Relaxed structures: CaYSe2

The amount of S in CaYSe2 was varied, by putting it in place of one Se atom (next to 4 Ca and 2 Y) in cells of 40, 16 and 8 atoms. In each cell the atoms and the lattice relaxed.

CaYSe2 (P4/mmm), relaxed in vdW-DF-cx (Quantum ESPRESSO):
{"group": "P4/mmm", "cell": {"a": 4.076, "c": 5.768}, "sites": [["Ca", "1a", 0, 0, 0], ["Se", "1b", 0, 0, 0.5], ["Se", "1c", 0.5, 0.5, 0], ["Y", "1d", 0.5, 0.5, 0.5]]}

CaYSe2 (P4/mmm), relaxed in HISS (our DFT code):
{"group": "P4/mmm", "cell": {"a": 4.103, "c": 5.817}, "sites": [["Ca", "1a", 0, 0, 0], ["Se", "1b", 0, 0, 0.5], ["Se", "1c", 0.5, 0.5, 0], ["Y", "1d", 0.5, 0.5, 0.5]]}

S substituting for Se (next to 4 Ca and 2 Y) in CaYSe2 (P4/mmm), 5% S, relaxed in r2SCAN (our DFT code):
{"group": "I4/m", "cell": {"a": 12.987, "c": 11.627}, "sites": [["Ca", "4c", 0, 0.5, 0], ["Ca", "8h", 0.0978, 0.1958, 0], ["Ca", "8h", 0.0993, 0.1999, 0.5], ["S", "2a", 0, 0, 0], ["Se", "2b", 0, 0, 0.5], ["Se", "4d", 0, 0.5, 0.25], ["Se", "8h", 0.1001, 0.7001, 0], ["Se", "8h", 0.1016, 0.6995, 0.5], ["Se", "16i", 0.0997, 0.1999, 0.2498], ["Y", "4e", 0, 0, 0.2442], ["Y", "16i", 0.1003, 0.7003, 0.25]]}

S substituting for Se (next to 4 Ca and 2 Y) in CaYSe2 (P4/mmm), 5% S, relaxed in PBEsol (our DFT code):
{"group": "I4/m", "cell": {"a": 12.832, "c": 11.482}, "sites": [["Ca", "4c", 0, 0.5, 0], ["Ca", "8h", 0.0977, 0.1956, 0], ["Ca", "8h", 0.0992, 0.2, 0.5], ["S", "2a", 0, 0, 0], ["Se", "2b", 0, 0, 0.5], ["Se", "4d", 0, 0.5, 0.25], ["Se", "8h", 0.1001, 0.7001, 0], ["Se", "8h", 0.1018, 0.6994, 0.5], ["Se", "16i", 0.0997, 0.1999, 0.2498], ["Y", "4e", 0, 0, 0.2441], ["Y", "16i", 0.1003, 0.7002, 0.25]]}

S substituting for Se (next to 4 Ca and 2 Y) in CaYSe2 (P4/mmm), 5% S, relaxed in HISS (our DFT code):
{"group": "I4/m", "cell": {"a": 12.951, "c": 11.608}, "sites": [["Ca", "4c", 0, 0.5, 0], ["Ca", "8h", 0.0978, 0.1957, 0], ["Ca", "8h", 0.0993, 0.1999, 0.5], ["S", "2a", 0, 0, 0], ["Se", "2b", 0, 0, 0.5], ["Se", "4d", 0, 0.5, 0.25], ["Se", "8h", 0.1001, 0.7001, 0], ["Se", "8h", 0.1016, 0.6995, 0.5], ["Se", "16i", 0.0996, 0.2, 0.2498], ["Y", "4e", 0, 0, 0.2444], ["Y", "16i", 0.1004, 0.7004, 0.25]]}

S substituting for Se (next to 4 Ca and 2 Y) in CaYSe2 (P4/mmm), 5% S, relaxed in HSE06 (our DFT code):
{"group": "I4/m", "cell": {"a": 12.96, "c": 11.611}, "sites": [["Ca", "4c", 0, 0.5, 0], ["Ca", "8h", 0.0978, 0.1956, 0], ["Ca", "8h", 0.0992, 0.1999, 0.5], ["S", "2a", 0, 0, 0], ["Se", "2b", 0, 0, 0.5], ["Se", "4d", 0, 0.5, 0.25], ["Se", "8h", 0.1001, 0.7001, 0], ["Se", "8h", 0.1017, 0.6995, 0.5], ["Se", "16i", 0.0996, 0.2, 0.2498], ["Y", "4e", 0, 0, 0.2442], ["Y", "16i", 0.1004, 0.7005, 0.25]]}

S substituting for Se (next to 4 Ca and 2 Y) in CaYSe2 (P4/mmm), 12.5% S, relaxed in r2SCAN (our DFT code):
{"group": "I4/mmm", "cell": {"a": 8.197, "c": 11.578}, "sites": [["Ca", "8h", 0.2462, 0.2462, 0.5], ["S", "2b", 0, 0, 0.5], ["Se", "2a", 0, 0, 0], ["Se", "4c", 0, 0.5, 0], ["Se", "8f", 0.25, 0.25, 0.25], ["Y", "4d", 0, 0.5, 0.25], ["Y", "4e", 0, 0, 0.2545]]}

S substituting for Se (next to 4 Ca and 2 Y) in CaYSe2 (P4/mmm), 12.5% S, relaxed in PBEsol (our DFT code):
{"group": "I4/mmm", "cell": {"a": 8.099, "c": 11.434}, "sites": [["Ca", "8h", 0.246, 0.246, 0.5], ["S", "2b", 0, 0, 0.5], ["Se", "2a", 0, 0, 0], ["Se", "4c", 0, 0.5, 0], ["Se", "8f", 0.25, 0.25, 0.25], ["Y", "4d", 0, 0.5, 0.25], ["Y", "4e", 0, 0, 0.2547]]}

S substituting for Se (next to 4 Ca and 2 Y) in CaYSe2 (P4/mmm), 12.5% S, relaxed in HISS (our DFT code):
{"group": "I4/mmm", "cell": {"a": 8.175, "c": 11.555}, "sites": [["Ca", "8h", 0.2462, 0.2462, 0.5], ["S", "2b", 0, 0, 0.5], ["Se", "2a", 0, 0, 0], ["Se", "4c", 0, 0.5, 0], ["Se", "8f", 0.25, 0.25, 0.25], ["Y", "4d", 0, 0.5, 0.25], ["Y", "4e", 0, 0, 0.2544]]}

S substituting for Se (next to 4 Ca and 2 Y) in CaYSe2 (P4/mmm), 12.5% S, relaxed in HSE06 (our DFT code):
{"group": "I4/mmm", "cell": {"a": 8.18, "c": 11.559}, "sites": [["Ca", "8h", 0.2461, 0.2461, 0.5], ["S", "2b", 0, 0, 0.5], ["Se", "2a", 0, 0, 0], ["Se", "4c", 0, 0.5, 0], ["Se", "8f", 0.25, 0.25, 0.25], ["Y", "4d", 0, 0.5, 0.25], ["Y", "4e", 0, 0, 0.2545]]}

S substituting for Se (next to 4 Ca and 2 Y) in CaYSe2 (P4/mmm), 25% S, relaxed in r2SCAN (our DFT code):
8
Lattice="4.0836 4.0836 0 4.0836 -4.0836 0 0 4.0836 -5.7548" pbc="T T T"
Se 4.084 0 -2.877
Y 6.125 2.042 -2.944
Se 4.084 4.084 -2.877
Y 2.042 2.042 -2.811
Se 2.042 -2.042 0
Ca 0 0 0
Ca 4.084 0 0
S 2.042 2.042 0

S substituting for Se (next to 4 Ca and 2 Y) in CaYSe2 (P4/mmm), 25% S, relaxed in PBEsol (our DFT code):
8
Lattice="4.0357 4.0357 0 4.0357 -4.0357 0 0 4.0357 -5.6813" pbc="T T T"
Y 6.054 2.018 -2.908
Se 4.036 0 -2.841
Y 2.018 2.018 -2.773
Se 4.036 4.036 -2.841
Se 2.018 -2.018 0
Ca 0 0 0
Ca 4.036 0 0
S 2.018 2.018 0

S substituting for Se (next to 4 Ca and 2 Y) in CaYSe2 (P4/mmm), 25% S, relaxed in vdW-DF-cx (Quantum ESPRESSO):
8
Lattice="4.0456 4.0456 0 4.0456 -4.0456 0 0 4.0456 -5.697" pbc="T T T"
Y 6.068 2.023 -2.916
Se 4.046 0 -2.849
Y 2.023 2.023 -2.781
Se 4.046 4.046 -2.849
Se 2.023 -2.023 0
Ca 0 0 0
Ca 4.046 0 0
S 2.023 2.023 0

S substituting for Se (next to 4 Ca and 2 Y) in CaYSe2 (P4/mmm), 25% S, relaxed in HISS (our DFT code):
8
Lattice="4.0713 4.0713 0 4.0713 -4.0713 0 0 4.0713 -5.7442" pbc="T T T"
Se 4.071 0 -2.872
Y 6.107 2.036 -2.937
Se 4.071 4.071 -2.872
Y 2.036 2.036 -2.807
Se 2.036 -2.036 0
Ca 0 0 0
Ca 4.071 0 0
S 2.036 2.036 0

S substituting for Se (next to 4 Ca and 2 Y) in CaYSe2 (P4/mmm), 25% S, relaxed in HSE06 (our DFT code):
8
Lattice="4.0745 4.0745 0 4.0745 -4.0745 0 0 4.0745 -5.7462" pbc="T T T"
Se 4.074 0 -2.873
Y 6.112 2.037 -2.939
Se 4.074 4.074 -2.873
Y 2.037 2.037 -2.807
Se 2.037 -2.037 0
Ca 0 0 0
Ca 4.074 0 0
S 2.037 2.037 0
